Relaxed structures from a DFT study of HNEt2 adsorbed on amorphous SiO2 with 4.1 OH per nm²

They can include metastable forms and reference structures, such as a clean host or a free molecule. Learned potentials proposed many of the starting structures, and made any amorphous part.

A slab (C4H23NO60Si29), relaxed in r2SCAN+rVV10 with the first 34 atoms held:
117
Lattice="12.0481 0 0 -0.1842 12.0409 0 0 0 32" pbc="T T F"
H 6.495 8.504 5
H 1.397 2.37 5.221
H 5.891 4.253 5.189
H 11.44 11.547 5.236
O 0.269 11.591 5.618
O 0.771 2.226 5.933
O 8.161 3.645 6.092
H 10.633 4.226 6.212
Si 6.606 3.958 6.436
Si 6.571 8.685 6.449
Si 0.771 0.764 6.654
O 7.192 10.182 6.744
H 2.94 4.14 6.884
Si 9.444 3.98 7.027
O 5.941 2.668 7.147
O 7.549 7.546 7.092
O 5.076 8.57 7.086
O 2.237 0.405 7.21
O 6.488 5.182 7.481
O 9.145 0.083 7.704
O 11.695 0.874 7.784
O 9.067 5.368 7.81
O 3.884 10.753 7.875
O 9.703 2.679 7.951
Si 7.654 6.183 7.968
Si 7.948 10.878 8
Si 3.326 0.06 8.346
Si 10.2 1.178 8.301
Si 4.285 9.267 8.312
O 8.806 9.659 8.647
O 2.967 8.441 8.835
O 6.863 11.426 9.101
O 5.329 9.28 9.562
O 2.308 11.819 9.685
Si 3.018 4.296 8.331
O 3.021 5.892 8.466
O 4.469 1.163 8.657
Si 5.365 2.511 8.664
O 4.385 3.743 8.993
O 1.807 3.602 9.157
O 7.313 6.424 9.532
Si 2.848 7.023 9.575
O 6.539 2.605 9.786
O 10.362 1.098 9.9
Si 9.19 9.469 10.218
O 1.404 6.793 10.277
O 11.725 3.283 10.543
O 10.669 10.006 10.508
O 4.13 7.037 10.584
Si 1.289 3.319 10.667
O 9.003 7.953 10.711
Si 7.109 11.492 10.707
O 9.042 3.182 10.764
Si 10.451 2.366 10.913
Si 4.971 8.403 10.914
O 8.001 0.851 11.016
Si 7.618 2.417 10.985
Si 7.666 7.068 10.966
Si 2.003 0.291 11.136
O 8.154 10.338 11.106
O 1.953 1.927 11.217
O 0.322 11.806 11.362
O 6.407 7.968 11.509
O 1.671 4.585 11.646
Si 1.155 6.139 11.747
O 5.872 11.366 11.742
Si 11.419 10.595 11.812
O 4 9.267 11.867
O 7.962 6.003 12.136
O 11.7 6.188 12.346
O 2.757 11.627 12.261
O 10.72 1.838 12.404
O 0.249 9.348 12.351
O 7.092 2.737 12.472
H 3.889 4.724 12.482
O 1.964 7.182 12.716
H 5.603 4.508 12.829
O 10.356 11.24 12.877
Si 3.377 10.293 12.957
H 4.825 6.079 13.105
C 4.689 4.999 13.164
Si 1.17 8.473 13.362
Si 5.956 11.319 13.398
Si 10.292 0.708 13.48
H 7.996 10.39 13.528
Si 8.335 6.271 13.71
O 9.697 7.167 13.748
O 8.748 1.012 13.834
Si 7.375 1.918 13.889
Si 11.211 6.609 13.872
O 2.3 9.499 13.882
O 7.108 10.276 13.886
O 4.564 10.723 13.946
O 6.229 0.768 13.983
H 6.97 8.013 14.213
O 7.12 7.086 14.448
O 0.149 7.798 14.421
O 8.648 4.933 14.514
H 4.093 3.514 14.633
C 4.33 4.578 14.572
H 8.076 4.074 14.735
O 11.243 0.778 14.787
O 11.312 5.351 14.878
H 10.44 4.922 14.964
H 3.479 5.144 14.957
O 7.31 2.962 15.069
H 11.201 1.57 15.326
H 6.228 4.041 15.273
H 5.924 5.715 15.254
N 5.491 4.808 15.479
C 5.183 4.743 16.93
H 4.768 3.752 17.118
H 4.41 5.484 17.143
H 7.195 4.232 17.502
H 6.857 5.97 17.528
C 6.441 4.983 17.737
H 6.214 4.928 18.802

A slab (C4H23NO60Si29), relaxed in r2SCAN+rVV10 with the first 34 atoms held:
117
Lattice="12.0481 0 0 -0.1842 12.0409 0 0 0 32" pbc="T T F"
H 6.495 8.504 5
H 1.397 2.37 5.221
H 5.891 4.253 5.189
H 11.44 11.547 5.236
O 0.269 11.591 5.618
O 0.771 2.226 5.933
O 8.161 3.645 6.092
H 10.633 4.226 6.212
Si 6.606 3.958 6.436
Si 6.571 8.685 6.449
Si 0.771 0.764 6.654
O 7.192 10.182 6.744
H 2.94 4.14 6.884
Si 9.444 3.98 7.027
O 5.941 2.668 7.147
O 7.549 7.546 7.092
O 5.076 8.57 7.086
O 2.237 0.405 7.21
O 6.488 5.182 7.481
O 9.145 0.083 7.704
O 11.695 0.874 7.784
O 9.067 5.368 7.81
O 3.884 10.753 7.875
O 9.703 2.679 7.951
Si 7.654 6.183 7.968
Si 7.948 10.878 8
Si 3.326 0.06 8.346
Si 10.2 1.178 8.301
Si 4.285 9.267 8.312
O 8.806 9.659 8.647
O 2.967 8.441 8.835
O 6.863 11.426 9.101
O 5.329 9.28 9.562
O 2.308 11.819 9.685
Si 3.019 4.297 8.33
O 3.03 5.893 8.452
O 4.472 1.162 8.66
Si 5.368 2.512 8.669
O 4.383 3.741 8.991
O 1.804 3.612 9.162
O 7.315 6.423 9.532
Si 2.86 7.018 9.566
O 6.532 2.62 9.808
O 10.349 1.095 9.903
Si 9.193 9.466 10.214
O 1.413 6.787 10.262
O 10.679 9.995 10.481
O 11.725 3.272 10.556
O 4.138 7.027 10.577
Si 1.292 3.319 10.672
O 8.998 7.954 10.715
Si 7.105 11.487 10.705
O 9.042 3.173 10.796
Si 10.451 2.355 10.925
Si 4.966 8.399 10.912
O 7.968 0.856 11.032
Si 7.606 2.427 11.014
Si 7.656 7.071 10.967
Si 2.002 0.288 11.135
O 8.173 10.352 11.105
O 1.954 1.925 11.217
O 0.317 11.809 11.349
O 6.408 7.987 11.499
O 1.669 4.583 11.657
Si 1.15 6.138 11.726
O 5.863 11.323 11.729
O 3.969 9.256 11.848
Si 11.431 10.58 11.784
O 7.939 6.014 12.147
O 11.683 6.211 12.291
O 0.277 9.338 12.304
O 2.744 11.617 12.266
O 10.737 1.813 12.414
O 7.108 2.74 12.521
O 1.955 7.16 12.72
O 10.365 11.203 12.86
Si 3.361 10.272 12.951
Si 1.162 8.461 13.345
H 7.966 10.306 13.419
Si 5.947 11.264 13.382
Si 10.293 0.674 13.465
H 3.531 3.126 13.523
Si 8.272 6.363 13.715
O 9.683 7.181 13.732
O 8.737 0.926 13.794
H 1.058 2.852 13.828
Si 11.186 6.605 13.824
Si 7.374 1.839 13.876
O 2.282 9.488 13.882
O 7.109 10.228 13.856
O 4.555 10.684 13.938
O 6.221 0.712 13.966
H 3.141 1.51 14.102
H 6.964 8.136 14.186
C 3.128 2.567 14.371
H 2.163 4.983 14.407
O 7.096 7.206 14.414
O 0.109 7.811 14.385
O 8.508 4.986 14.55
C 1.711 3.017 14.688
O 11.229 0.882 14.771
H 9.444 4.858 14.809
O 11.232 5.317 14.779
H 0.167 4.912 14.927
H 7.644 3.656 15.078
N 1.602 4.442 15.064
H 3.806 2.694 15.217
O 7.292 2.747 15.184
H 11.071 0.324 15.534
H 1.284 2.435 15.507
H 2.862 6.703 15.955
C 2.097 4.736 16.422
H 1.191 6.698 16.538
H 3.08 4.281 16.584
C 2.169 6.231 16.657
H 1.4 4.268 17.123
H 2.531 6.439 17.664

A slab (C4H23NO60Si29), relaxed in r2SCAN+rVV10 with the first 34 atoms held:
117
Lattice="12.0481 0 0 -0.1842 12.0409 0 0 0 32" pbc="T T F"
H 6.495 8.504 5
H 1.397 2.37 5.221
H 5.891 4.253 5.189
H 11.44 11.547 5.236
O 0.269 11.591 5.618
O 0.771 2.226 5.933
O 8.161 3.645 6.092
H 10.633 4.226 6.212
Si 6.606 3.958 6.436
Si 6.571 8.685 6.449
Si 0.771 0.764 6.654
O 7.192 10.182 6.744
H 2.94 4.14 6.884
Si 9.444 3.98 7.027
O 5.941 2.668 7.147
O 7.549 7.546 7.092
O 5.076 8.57 7.086
O 2.237 0.405 7.21
O 6.488 5.182 7.481
O 9.145 0.083 7.704
O 11.695 0.874 7.784
O 9.067 5.368 7.81
O 3.884 10.753 7.875
O 9.703 2.679 7.951
Si 7.654 6.183 7.968
Si 7.948 10.878 8
Si 3.326 0.06 8.346
Si 10.2 1.178 8.301
Si 4.285 9.267 8.312
O 8.806 9.659 8.647
O 2.967 8.441 8.835
O 6.863 11.426 9.101
O 5.329 9.28 9.562
O 2.308 11.819 9.685
Si 3.018 4.292 8.33
O 3.012 5.886 8.466
O 4.472 1.163 8.661
Si 5.368 2.513 8.668
O 4.388 3.745 8.99
O 1.81 3.573 9.144
O 7.31 6.418 9.532
Si 2.849 7.02 9.574
O 6.537 2.614 9.804
O 10.357 1.098 9.903
Si 9.191 9.459 10.213
O 1.405 6.795 10.273
O 10.681 9.978 10.485
O 11.732 3.278 10.553
O 4.134 7.031 10.578
Si 1.301 3.311 10.661
O 8.993 7.949 10.705
Si 7.109 11.491 10.704
O 9.048 3.176 10.793
Si 10.459 2.364 10.918
Si 4.964 8.399 10.912
O 7.984 0.856 11.03
Si 7.613 2.427 11.007
Si 7.652 7.068 10.967
Si 2.001 0.278 11.138
O 8.175 10.353 11.107
O 1.94 1.912 11.225
O 0.323 11.776 11.361
O 6.409 7.994 11.495
O 1.704 4.578 11.62
Si 1.168 6.126 11.74
O 5.867 11.348 11.732
Si 11.439 10.543 11.789
O 3.98 9.265 11.855
O 7.934 6.023 12.152
O 11.717 6.158 12.334
O 0.256 9.305 12.346
O 2.742 11.618 12.276
O 10.747 1.812 12.409
O 7.114 2.738 12.513
O 1.983 7.161 12.712
O 10.371 11.183 12.866
Si 3.359 10.271 12.96
H 7.94 10.273 13.346
Si 10.296 0.657 13.433
Si 1.169 8.424 13.37
Si 5.947 11.283 13.384
Si 8.298 6.409 13.71
O 9.717 7.214 13.685
O 8.765 0.952 13.808
O 7.115 10.247 13.847
Si 7.393 1.858 13.875
H 1.767 3.741 13.883
Si 11.193 6.542 13.872
O 2.277 9.485 13.887
O 4.553 10.707 13.942
O 6.246 0.725 13.987
H 6.999 8.202 14.166
H 1.879 2.034 14.327
O 7.132 7.275 14.405
O 0.149 7.746 14.424
C 2.151 3.047 14.63
H 3.239 3.118 14.628
O 8.526 5.046 14.566
O 11.245 0.817 14.766
H 9.512 4.965 14.762
O 11.111 5.278 14.812
H 7.701 3.706 15.025
O 7.345 2.795 15.165
H 11.301 12.034 15.196
H 11.763 4.178 15.426
H 11.864 2.455 15.544
N 0.124 3.317 16.009
C 1.609 3.371 16.003
H 1.89 4.378 16.318
H 9.736 2.397 16.766
H 1.978 2.668 16.754
H 9.647 4.161 16.83
C 10.07 3.281 17.312
C 11.581 3.362 17.369
H 11.912 4.296 17.828
H 12.004 2.535 17.945
H 9.664 3.222 18.322

A slab (C4H23NO60Si29), relaxed in r2SCAN+rVV10 with the first 34 atoms held:
117
Lattice="12.0481 0 0 -0.1842 12.0409 0 0 0 32" pbc="T T F"
H 6.495 8.504 5
H 1.397 2.37 5.221
H 5.891 4.253 5.189
H 11.44 11.547 5.236
O 0.269 11.591 5.618
O 0.771 2.226 5.933
O 8.161 3.645 6.092
H 10.633 4.226 6.212
Si 6.606 3.958 6.436
Si 6.571 8.685 6.449
Si 0.771 0.764 6.654
O 7.192 10.182 6.744
H 2.94 4.14 6.884
Si 9.444 3.98 7.027
O 5.941 2.668 7.147
O 7.549 7.546 7.092
O 5.076 8.57 7.086
O 2.237 0.405 7.21
O 6.488 5.182 7.481
O 9.145 0.083 7.704
O 11.695 0.874 7.784
O 9.067 5.368 7.81
O 3.884 10.753 7.875
O 9.703 2.679 7.951
Si 7.654 6.183 7.968
Si 7.948 10.878 8
Si 3.326 0.06 8.346
Si 10.2 1.178 8.301
Si 4.285 9.267 8.312
O 8.806 9.659 8.647
O 2.967 8.441 8.835
O 6.863 11.426 9.101
O 5.329 9.28 9.562
O 2.308 11.819 9.685
Si 3.019 4.293 8.328
O 3.039 5.89 8.444
O 4.473 1.16 8.659
Si 5.368 2.51 8.668
O 4.381 3.737 8.993
O 1.803 3.607 9.158
O 7.318 6.422 9.533
Si 2.862 7.015 9.557
O 6.536 2.617 9.8
O 10.344 1.092 9.903
O 1.405 6.776 10.231
Si 9.194 9.468 10.214
O 10.68 9.998 10.487
O 11.725 3.262 10.561
O 4.136 7.024 10.573
Si 1.29 3.312 10.668
O 9 7.956 10.716
Si 7.102 11.485 10.707
O 9.039 3.17 10.8
Si 10.447 2.348 10.931
Si 4.965 8.395 10.91
O 7.957 0.856 11.046
Si 7.6 2.429 11.013
Si 7.66 7.071 10.968
Si 2.006 0.283 11.139
O 8.173 10.353 11.104
O 1.956 1.922 11.223
O 0.323 11.802 11.362
O 6.406 7.98 11.5
O 1.672 4.585 11.643
Si 1.145 6.144 11.701
O 5.859 11.312 11.726
O 3.97 9.251 11.846
Si 11.421 10.582 11.797
O 7.954 6.016 12.148
O 11.683 6.204 12.275
O 0.241 9.335 12.34
O 2.752 11.614 12.266
O 10.725 1.807 12.421
O 7.083 2.758 12.51
O 1.953 7.175 12.679
O 10.349 11.217 12.857
Si 3.362 10.266 12.952
Si 1.159 8.453 13.349
Si 5.944 11.263 13.38
Si 10.266 0.67 13.48
H 7.985 10.336 13.466
Si 8.291 6.348 13.717
O 8.723 0.988 13.816
H 3.448 2.389 13.849
Si 11.211 6.566 13.825
O 9.709 7.149 13.757
O 6.203 0.719 13.948
Si 7.337 1.863 13.87
H 1.999 4.498 13.855
O 2.281 9.48 13.877
O 7.113 10.242 13.867
O 4.558 10.672 13.939
H 0.953 2.442 14.226
H 6.979 8.117 14.204
H 3.749 6.049 14.315
O 7.115 7.186 14.425
O 0.145 7.757 14.398
O 8.516 4.959 14.537
O 11.274 5.247 14.739
O 11.171 0.717 14.82
C 3.004 2.176 14.825
N 1.639 4.314 14.789
H 0.21 4.809 14.793
H 9.453 4.823 14.788
H 2.892 1.093 14.908
C 1.647 2.849 14.965
H 4.448 4.586 15.021
H 7.593 3.672 15.08
O 7.216 2.773 15.176
C 3.835 5.463 15.233
H 10.941 1.361 15.492
H 3.707 2.494 15.596
C 2.457 5.086 15.756
H 1.219 2.64 15.95
H 1.9 5.993 16.009
H 4.367 6.076 15.961
H 2.533 4.496 16.673

A slab (C4H23NO60Si29), relaxed in r2SCAN+rVV10 with the first 34 atoms held:
117
Lattice="12.0481 0 0 -0.1842 12.0409 0 0 0 32" pbc="T T F"
H 6.495 8.504 5
H 1.397 2.37 5.221
H 5.891 4.253 5.189
H 11.44 11.547 5.236
O 0.269 11.591 5.618
O 0.771 2.226 5.933
O 8.161 3.645 6.092
H 10.633 4.226 6.212
Si 6.606 3.958 6.436
Si 6.571 8.685 6.449
Si 0.771 0.764 6.654
O 7.192 10.182 6.744
H 2.94 4.14 6.884
Si 9.444 3.98 7.027
O 5.941 2.668 7.147
O 7.549 7.546 7.092
O 5.076 8.57 7.086
O 2.237 0.405 7.21
O 6.488 5.182 7.481
O 9.145 0.083 7.704
O 11.695 0.874 7.784
O 9.067 5.368 7.81
O 3.884 10.753 7.875
O 9.703 2.679 7.951
Si 7.654 6.183 7.968
Si 7.948 10.878 8
Si 3.326 0.06 8.346
Si 10.2 1.178 8.301
Si 4.285 9.267 8.312
O 8.806 9.659 8.647
O 2.967 8.441 8.835
O 6.863 11.426 9.101
O 5.329 9.28 9.562
O 2.308 11.819 9.685
Si 3.018 4.296 8.331
O 3.021 5.892 8.466
O 4.469 1.163 8.657
Si 5.365 2.511 8.664
O 4.385 3.743 8.993
O 1.807 3.602 9.157
O 7.312 6.424 9.532
Si 2.848 7.023 9.575
O 6.539 2.605 9.787
O 10.361 1.097 9.9
Si 9.19 9.469 10.218
O 1.404 6.793 10.276
O 11.724 3.282 10.542
O 10.669 10.006 10.508
O 4.131 7.037 10.583
Si 1.288 3.319 10.667
O 9.003 7.952 10.711
Si 7.109 11.491 10.707
O 9.041 3.181 10.763
Si 10.45 2.365 10.913
Si 4.971 8.403 10.914
O 8.001 0.85 11.016
Si 7.618 2.416 10.985
Si 7.666 7.068 10.965
Si 2.003 0.29 11.136
O 8.154 10.337 11.106
O 1.953 1.928 11.217
O 0.322 11.807 11.361
O 6.407 7.967 11.509
O 1.669 4.584 11.647
Si 1.153 6.139 11.746
O 5.871 11.365 11.742
Si 11.419 10.596 11.811
O 3.999 9.266 11.867
O 7.962 6.001 12.134
O 11.697 6.19 12.344
O 0.249 9.349 12.35
O 2.756 11.626 12.261
O 10.719 1.838 12.405
H 3.905 4.697 12.433
O 7.093 2.736 12.472
O 1.962 7.182 12.716
H 5.617 4.509 12.802
O 10.356 11.24 12.877
Si 3.376 10.292 12.957
C 4.691 4.982 13.128
H 4.809 6.065 13.075
Si 1.169 8.473 13.361
Si 5.955 11.318 13.397
Si 10.292 0.708 13.48
H 7.994 10.386 13.524
Si 8.333 6.268 13.709
O 9.694 7.166 13.748
O 8.749 1.012 13.837
Si 7.375 1.917 13.89
Si 11.208 6.609 13.87
O 2.299 9.498 13.882
O 7.107 10.275 13.884
O 4.564 10.722 13.945
O 6.229 0.766 13.982
H 6.962 8.005 14.209
O 7.114 7.079 14.445
O 0.146 7.799 14.419
C 4.322 4.55 14.529
O 8.648 4.93 14.512
H 4.1 3.482 14.582
H 8.073 4.074 14.736
O 11.245 0.778 14.786
H 3.458 5.101 14.906
O 11.312 5.351 14.875
H 10.44 4.921 14.961
O 7.306 2.962 15.069
H 5.896 5.704 15.228
H 11.201 1.568 15.327
H 6.216 4.033 15.258
N 5.469 4.794 15.451
C 5.142 4.733 16.897
H 4.739 3.736 17.086
H 4.356 5.464 17.096
H 7.154 4.254 17.498
H 6.79 5.987 17.509
C 6.386 4.995 17.72
H 6.147 4.944 18.782

A slab (C4H23NO60Si29), relaxed in r2SCAN+rVV10 with the first 34 atoms held:
117
Lattice="12.0481 0 0 -0.1842 12.0409 0 0 0 32" pbc="T T F"
H 6.495 8.504 5
H 1.397 2.37 5.221
H 5.891 4.253 5.189
H 11.44 11.547 5.236
O 0.269 11.591 5.618
O 0.771 2.226 5.933
O 8.161 3.645 6.092
H 10.633 4.226 6.212
Si 6.606 3.958 6.436
Si 6.571 8.685 6.449
Si 0.771 0.764 6.654
O 7.192 10.182 6.744
H 2.94 4.14 6.884
Si 9.444 3.98 7.027
O 5.941 2.668 7.147
O 7.549 7.546 7.092
O 5.076 8.57 7.086
O 2.237 0.405 7.21
O 6.488 5.182 7.481
O 9.145 0.083 7.704
O 11.695 0.874 7.784
O 9.067 5.368 7.81
O 3.884 10.753 7.875
O 9.703 2.679 7.951
Si 7.654 6.183 7.968
Si 7.948 10.878 8
Si 3.326 0.06 8.346
Si 10.2 1.178 8.301
Si 4.285 9.267 8.312
O 8.806 9.659 8.647
O 2.967 8.441 8.835
O 6.863 11.426 9.101
O 5.329 9.28 9.562
O 2.308 11.819 9.685
Si 3.021 4.294 8.329
O 3.027 5.89 8.459
O 4.472 1.162 8.661
Si 5.369 2.512 8.669
O 4.388 3.743 8.991
O 1.811 3.587 9.149
O 7.311 6.417 9.533
Si 2.856 7.019 9.57
O 6.536 2.615 9.805
O 10.357 1.098 9.903
Si 9.19 9.458 10.213
O 1.412 6.784 10.265
O 11.731 3.279 10.549
O 10.681 9.976 10.482
O 4.137 7.032 10.579
Si 1.298 3.314 10.663
O 8.993 7.948 10.706
Si 7.11 11.492 10.704
O 9.047 3.177 10.792
Si 10.458 2.364 10.916
Si 4.966 8.401 10.913
O 7.986 0.857 11.025
Si 7.613 2.427 11.007
Si 7.652 7.066 10.968
Si 2 0.279 11.136
O 8.174 10.353 11.107
O 1.94 1.914 11.222
O 0.32 11.781 11.354
O 6.41 7.995 11.496
O 1.693 4.575 11.634
Si 1.165 6.128 11.734
O 5.869 11.353 11.735
Si 11.441 10.544 11.783
O 3.982 9.267 11.856
O 7.932 6.022 12.156
O 11.708 6.181 12.308
O 0.266 9.309 12.334
O 2.738 11.618 12.275
O 10.748 1.813 12.407
O 7.117 2.735 12.515
O 1.981 7.159 12.708
O 10.373 11.18 12.861
Si 3.358 10.272 12.959
Si 10.296 0.653 13.425
Si 1.169 8.425 13.364
H 7.937 10.277 13.355
Si 5.944 11.287 13.387
Si 8.294 6.411 13.715
O 9.71 7.22 13.684
O 8.76 0.931 13.792
H 2.046 3.557 13.813
O 7.109 10.247 13.849
Si 7.4 1.853 13.876
Si 11.188 6.549 13.85
O 2.279 9.483 13.886
O 4.549 10.713 13.943
O 6.244 0.729 13.993
H 6.991 8.203 14.162
H 2.079 1.889 14.402
O 7.126 7.277 14.406
O 0.143 7.751 14.412
C 2.356 2.919 14.639
O 8.525 5.054 14.579
H 3.443 2.964 14.71
O 11.251 0.829 14.752
H 9.508 4.968 14.775
O 11.122 5.273 14.775
H 7.719 3.704 15.025
O 7.376 2.788 15.166
H 11.399 0.03 15.263
H 11.886 4.185 15.282
H -0.027 2.463 15.354
N 0.247 3.317 15.852
C 1.73 3.366 15.943
H 2.012 4.391 16.185
H 2.041 2.724 16.772
H 10.52 3.23 16.92
C 11.581 3.322 17.158
H 11.604 5.465 17.343
H 11.884 2.431 17.714
C 11.845 4.589 17.946
H 0.834 4.657 18.274
H 11.214 4.597 18.835

A slab (C4H23NO60Si29), relaxed in r2SCAN+rVV10 with the first 34 atoms held:
117
Lattice="12.0481 0 0 -0.1842 12.0409 0 0 0 32" pbc="T T F"
H 6.495 8.504 5
H 1.397 2.37 5.221
H 5.891 4.253 5.189
H 11.44 11.547 5.236
O 0.269 11.591 5.618
O 0.771 2.226 5.933
O 8.161 3.645 6.092
H 10.633 4.226 6.212
Si 6.606 3.958 6.436
Si 6.571 8.685 6.449
Si 0.771 0.764 6.654
O 7.192 10.182 6.744
H 2.94 4.14 6.884
Si 9.444 3.98 7.027
O 5.941 2.668 7.147
O 7.549 7.546 7.092
O 5.076 8.57 7.086
O 2.237 0.405 7.21
O 6.488 5.182 7.481
O 9.145 0.083 7.704
O 11.695 0.874 7.784
O 9.067 5.368 7.81
O 3.884 10.753 7.875
O 9.703 2.679 7.951
Si 7.654 6.183 7.968
Si 7.948 10.878 8
Si 3.326 0.06 8.346
Si 10.2 1.178 8.301
Si 4.285 9.267 8.312
O 8.806 9.659 8.647
O 2.967 8.441 8.835
O 6.863 11.426 9.101
O 5.329 9.28 9.562
O 2.308 11.819 9.685
Si 3.017 4.295 8.329
O 3.021 5.891 8.457
O 4.473 1.163 8.661
Si 5.367 2.514 8.669
O 4.383 3.743 8.99
O 1.804 3.596 9.151
O 7.315 6.42 9.534
Si 2.854 7.019 9.569
O 6.533 2.622 9.805
O 10.355 1.098 9.903
Si 9.192 9.467 10.214
O 1.409 6.788 10.268
O 10.679 9.991 10.493
O 11.729 3.279 10.556
O 4.135 7.029 10.578
Si 1.296 3.315 10.665
O 8.996 7.955 10.712
Si 7.107 11.491 10.705
O 9.045 3.177 10.79
Si 10.455 2.361 10.922
Si 4.963 8.4 10.911
O 7.972 0.86 11.027
Si 7.61 2.431 11.008
Si 7.654 7.074 10.967
Si 2.004 0.282 11.138
O 8.174 10.356 11.105
O 1.949 1.916 11.209
O 0.327 11.785 11.366
O 6.407 7.992 11.496
O 1.694 4.577 11.638
Si 1.17 6.126 11.734
O 5.865 11.335 11.73
O 3.971 9.261 11.849
Si 11.427 10.567 11.802
O 7.937 6.031 12.159
O 11.71 6.172 12.323
O 0.241 9.316 12.348
O 2.754 11.624 12.271
O 10.739 1.819 12.411
O 7.113 2.747 12.515
O 1.972 7.167 12.71
O 10.363 11.206 12.873
Si 3.366 10.277 12.954
Si 1.171 8.446 13.357
H 7.981 10.346 13.425
Si 5.949 11.279 13.383
Si 10.297 0.682 13.464
Si 8.278 6.417 13.717
O 9.712 7.198 13.711
O 8.741 0.935 13.791
H 2.728 2.657 13.758
Si 11.199 6.581 13.843
Si 7.381 1.851 13.872
H 0.99 2.936 13.943
O 2.282 9.492 13.882
O 7.122 10.252 13.855
O 4.563 10.686 13.94
O 6.224 0.727 13.97
H 7.006 8.236 14.153
O 7.127 7.308 14.399
O 0.155 7.759 14.42
C 1.941 2.886 14.475
H 2.342 5.011 14.467
O 8.468 5.057 14.589
O 11.231 0.892 14.774
H 9.407 4.919 14.844
O 11.156 5.308 14.812
H 7.639 3.689 15.054
H 1.881 2.058 15.185
O 7.314 2.771 15.173
C 2.243 4.189 15.183
H -0.028 4.939 15.359
H 11.186 0.224 15.46
H 3.194 4.124 15.725
N 1.154 4.548 16.111
H 1.671 6.543 16.343
H 0.931 3.737 16.683
C 1.495 5.68 16.99
H 11.495 6.206 17.428
H 2.432 5.476 17.523
C 0.369 5.969 17.961
H 0.178 5.111 18.61
H 0.625 6.816 18.597

A slab (C4H23NO60Si29), relaxed in r2SCAN+rVV10 with the first 34 atoms held:
117
Lattice="12.0481 0 0 -0.1842 12.0409 0 0 0 32" pbc="T T F"
H 6.495 8.504 5
H 1.397 2.37 5.221
H 5.891 4.253 5.189
H 11.44 11.547 5.236
O 0.269 11.591 5.618
O 0.771 2.226 5.933
O 8.161 3.645 6.092
H 10.633 4.226 6.212
Si 6.606 3.958 6.436
Si 6.571 8.685 6.449
Si 0.771 0.764 6.654
O 7.192 10.182 6.744
H 2.94 4.14 6.884
Si 9.444 3.98 7.027
O 5.941 2.668 7.147
O 7.549 7.546 7.092
O 5.076 8.57 7.086
O 2.237 0.405 7.21
O 6.488 5.182 7.481
O 9.145 0.083 7.704
O 11.695 0.874 7.784
O 9.067 5.368 7.81
O 3.884 10.753 7.875
O 9.703 2.679 7.951
Si 7.654 6.183 7.968
Si 7.948 10.878 8
Si 3.326 0.06 8.346
Si 10.2 1.178 8.301
Si 4.285 9.267 8.312
O 8.806 9.659 8.647
O 2.967 8.441 8.835
O 6.863 11.426 9.101
O 5.329 9.28 9.562
O 2.308 11.819 9.685
Si 3.012 4.292 8.33
O 3.005 5.888 8.466
O 4.472 1.163 8.661
Si 5.366 2.515 8.669
O 4.381 3.745 8.989
O 1.801 3.584 9.147
O 7.315 6.42 9.534
Si 2.849 7.021 9.573
O 6.533 2.625 9.806
O 10.355 1.097 9.903
Si 9.194 9.466 10.214
O 1.406 6.804 10.281
O 10.683 9.987 10.486
O 11.73 3.274 10.565
O 4.135 7.028 10.576
Si 1.299 3.312 10.665
O 8.996 7.955 10.713
Si 7.108 11.49 10.704
O 9.046 3.175 10.794
Si 10.455 2.356 10.926
Si 4.962 8.4 10.911
O 7.971 0.86 11.024
Si 7.609 2.431 11.009
Si 7.653 7.074 10.966
Si 2.007 0.283 11.138
O 8.177 10.357 11.105
O 1.953 1.917 11.215
O 0.328 11.788 11.364
O 6.406 7.992 11.496
O 1.699 4.582 11.626
Si 1.171 6.127 11.741
O 5.867 11.331 11.731
O 3.969 9.259 11.847
Si 11.434 10.563 11.793
O 7.934 6.028 12.157
O 11.711 6.165 12.334
O 0.257 9.314 12.331
O 2.755 11.623 12.271
O 10.736 1.808 12.415
O 7.113 2.742 12.517
O 1.973 7.16 12.727
O 10.366 11.193 12.867
Si 3.366 10.275 12.954
Si 1.173 8.449 13.357
H 7.978 10.336 13.421
Si 5.949 11.274 13.383
Si 10.291 0.666 13.46
Si 8.274 6.412 13.716
O 9.705 7.196 13.71
O 8.734 0.915 13.781
H 0.863 3.039 13.817
Si 11.195 6.593 13.847
Si 7.382 1.842 13.87
O 2.282 9.494 13.884
O 7.121 10.245 13.856
O 4.563 10.681 13.94
O 6.221 0.722 13.971
H 2.603 3.293 14.053
H 7 8.227 14.156
H 1.89 1.703 14.333
C 1.721 2.775 14.437
O 7.121 7.298 14.399
O 0.143 7.779 14.414
O 8.469 5.05 14.585
O 11.214 0.869 14.78
O 11.163 5.333 14.839
H 9.403 4.921 14.858
H 7.646 3.678 15.053
O 7.329 2.758 15.174
H 0.019 5.003 15.316
H 11.133 0.216 15.477
H 2.047 5.065 15.655
C 1.458 3.125 15.885
N 1.244 4.575 16.045
H 0.551 2.625 16.233
H 2.288 2.796 16.523
H 0.193 6.901 17.011
H 1.946 6.951 17.214
C 1.084 4.981 17.451
C 1.025 6.489 17.58
H 0.157 4.527 17.811
H 1.903 4.572 18.057
H 0.904 6.774 18.625

The free adsorbate (C4H11N), relaxed in r2SCAN+rVV10:
16
C4H11N
C 0.793 -1.71 -1.028
C -0.598 -1.11 -0.828
N -0.647 0.291 -0.426
C -0.052 0.575 0.873
C -0.191 2.048 1.208
H 1.355 -1.145 -1.775
H 1.372 -1.715 -0.104
H 0.719 -2.743 -1.376
H -1.168 -1.203 -1.757
H -1.142 -1.685 -0.072
H -0.197 0.863 -1.133
H 1.01 0.287 0.941
H -0.586 -0.029 1.614
H 0.233 2.268 2.188
H 0.338 2.662 0.474
H -1.24 2.346 1.202
